Relaxed structures from a DFT study of one Cu atom on free-standing graphene with a divacancy rebuilt as three pentagons and three heptagons

They can include metastable forms and reference structures, such as a clean host or a free molecule. Learned potentials proposed many of the starting structures, and made any amorphous part.

A slab (C70Cu), relaxed in r2SCAN+rVV10:
71
Lattice="14.7285 0 0 -7.3642 12.7552 0 0 0 14" pbc="T T F"
C 0.048 0.005 6.207
C 1.502 0.006 6.202
C 3.748 0.695 6.187
C 6.202 0.705 6.183
C 8.689 0.708 6.191
C 11.22 0.715 6.213
C 2.426 1.206 6.202
C 4.957 1.406 6.19
C 7.434 1.414 6.196
C 9.934 1.42 6.219
C 2.359 2.657 6.225
C 4.899 2.806 6.213
C 7.38 2.831 6.223
C 3.61 3.431 6.227
C 6.129 3.527 6.23
C 3.622 4.863 6.247
C 2.413 7.015 6.249
C 1.212 7.773 6.237
C -1.233 9.226 6.22
C 1.234 9.199 6.215
C -3.752 9.324 6.243
C -2.464 9.949 6.215
C 0.016 9.922 6.2
C 2.472 9.908 6.217
C -5.004 10.103 6.243
C -2.405 11.347 6.191
C 0.07 11.339 6.183
C 2.57 11.336 6.189
C -4.934 11.545 6.21
C -1.162 12.049 6.181
C 1.325 12.047 6.18
C 3.855 12.038 6.194
C -3.615 12.058 6.19
C -0.72 1.312 6.262
C 12.458 1.499 6.303
C -0.172 2.713 6.276
C 9.836 2.847 6.263
C 12.243 2.902 6.337
C 1.119 3.38 6.255
C -1.28 3.597 6.313
C 8.597 3.555 6.254
C 11.022 3.598 6.313
C 1.158 4.846 6.259
C 6.116 4.942 6.257
C -1.273 5.003 6.301
C 8.574 4.982 6.277
C 11.005 5.024 6.309
C 2.394 5.574 6.251
C 4.86 5.603 6.26
C -2.5 5.732 6.304
C -0.029 5.652 6.271
C 7.343 5.678 6.275
C 9.776 5.742 6.293
C 4.865 7.023 6.276
C -0.021 7.075 6.252
C 7.334 7.104 6.287
C -2.506 7.153 6.277
C 9.756 7.181 6.285
C 3.642 7.731 6.263
C -1.248 7.813 6.25
C 6.093 7.753 6.289
C -3.742 7.893 6.271
C 8.521 7.911 6.285
C 3.658 9.159 6.259
C 6.085 9.16 6.295
C 8.478 9.377 6.277
C 4.879 9.855 6.288
C 7.193 10.041 6.29
C 5.092 11.256 6.267
C 6.637 11.455 6.279
Cu 5.964 12.752 7.82
